Relaxed structures from a DFT study of gaseous TiCl3(OtBu); name: (tert-butoxo)trichlorotitanium

They can include metastable forms and fragments. An ion may have rearranged or come apart. Learned potentials proposed many of the starting structures.

The neutral form of TiCl3(OtBu) (4 C, 3 Cl, 9 H, 1 O and 1 Ti atoms, singlet), relaxed in ωB97X-D3(BJ):
18
pbc="F F F"
Ti 0.963 2.349 -0.499
Cl -0.269 3.014 -2.181
Cl 0.856 3.785 1.151
Cl 3.032 2.064 -1.154
C -0.996 -0.492 1.457
C -0.196 -0.483 0.158
C 0.988 -1.445 0.207
C -1.081 -0.724 -1.061
O 0.355 0.843 0.022
H -1.81 0.247 1.413
H -1.435 -1.489 1.621
H -0.347 -0.25 2.311
H 1.636 -1.216 1.066
H 0.628 -2.48 0.304
H 1.585 -1.366 -0.714
H -1.538 -1.723 -1.003
H -1.882 0.028 -1.111
H -0.488 -0.663 -1.987

The cation of TiCl3(OtBu) (4 C, 3 Cl, 9 H, 1 O and 1 Ti atoms, charge +1, doublet), relaxed in ωB97X-D3(BJ):
18
pbc="F F F"
Ti 0.854 2.417 -0.372
Cl -0.958 2.959 -1.376
Cl 0.867 3.13 1.638
Cl 2.576 3.029 -1.465
C -1.05 -0.09 1.132
C 0.062 -0.477 0.174
C 0.878 -1.717 0.506
C -0.745 -0.893 -1.328
O 0.813 0.535 -0.257
H -1.65 0.746 0.746
H -1.706 -0.945 1.342
H -0.575 0.228 2.076
H 1.424 -1.499 1.44
H 0.226 -2.585 0.674
H 1.612 -1.94 -0.28
H -1.355 -1.747 -1.008
H -1.321 -0.003 -1.603
H 0.049 -1.148 -2.037

The anion of TiCl3(OtBu) (4 C, 3 Cl, 9 H, 1 O and 1 Ti atoms, charge -1, doublet), relaxed in ωB97X-D3(BJ):
18
pbc="F F F"
Ti 0.845 2.34 -0.479
Cl -0.917 3.121 -1.781
Cl 1.783 4.105 0.674
Cl 2.406 1.428 -1.947
C -1.214 -0.715 1.38
C -0.173 -0.42 0.295
C 1.038 -1.349 0.437
C -0.798 -0.566 -1.098
O 0.273 0.91 0.483
H -2.065 -0.023 1.281
H -1.589 -1.75 1.303
H -0.769 -0.573 2.378
H 1.49 -1.228 1.435
H 0.748 -2.405 0.305
H 1.795 -1.087 -0.318
H -1.176 -1.591 -1.255
H -1.629 0.145 -1.218
H -0.049 -0.344 -1.874
